Computed properties of Li4BaBi2 (R-3m)

Li4BaBi2 was built from Li4BaAs2 (R-3m; itself a constructed crystal) by replacing As by Bi.

Method
Structure relaxed by PBEsol in the program VASP. Also run on that structure: the hybrid HSE06 (VASP). Relaxed separately: the machine-learned potential PET-OMAD-S.

Computing times, on virtual CPUs of a shared Intel Xeon server
Method | k-points | One run
PBEsol (VASP) | 7×7×7 | 5.5 min on 1 CPU
r2SCAN (VASP) | 7×7×7 | 4.4 min on 2 CPUs
MVS (VASP) | 7×7×7 | 10 min on 1 CPU
r2SCANh (VASP) | 4×4×4 | 5.7 min on 16 CPUs
HSE06 (VASP) | 4×4×4 | 4.1 min on 16 CPUs
PET-OMAD-S | n/a | under 1 s on 1 CPU
One run is the wall time to compute the 7-atom cell from scratch, at fixed geometry with those k-points, plus any analysis of its bands, orbitals and charges, which differs between methods.

Spin-orbit coupling is left out of the properties listed below, though the crystal holds Bi. For the thermal conductivity, force constants were fitted to randomly displaced supercells, with k-meshes of their own, for the phonons' Boltzmann equation with three-phonon, four-phonon and isotope scattering. The crystal is perfect, ordered and at its 0 K volume, and conduction and scattering by electrons are left out. With PBEsol, half of about 90 measured crystals came within a fifth and nine in ten within a factor of 1.7, not counting the softest and most anharmonic, for which no value is given. Heat that tunnels between modes is added, by Wigner's formula. A learned potential lacks long-range dipole forces, and is typically 10 to 25% from DFT.

Structure
Trigonal, R-3m (No. 166, hexagonal axes), with a = 4.821 Å, c = 26.306 Å
Li 6c (0, 0, 0.1373), 6c (0, 0, 0.4355)
Bi 6c (0, 0, 0.2461)
Ba 3a (0, 0, 0)

Properties
Method | Band gap (eV) | Formation energy (eV/atom) | Volume per atom (Å³) | Mean lattice thermal conductivity at 300 K (W/(m K))
PBEsol | 0.35 | −0.709 | 25.22 | 2.60
HSE06 | 0.86 | n/a | n/a | n/a
PET-OMAD-S | n/a | −0.707 | 25.28 | 2.29

In PBEsol the gap is indirect; the valence edge is mainly Bi p; the conduction edge is mainly Ba d and Li p. The hybrid r2SCANh in the program VASP disagrees on the band gap, giving 1.13 eV.

Stability
At 0 K, PBEsol finds no imaginary vibration at the zone centre.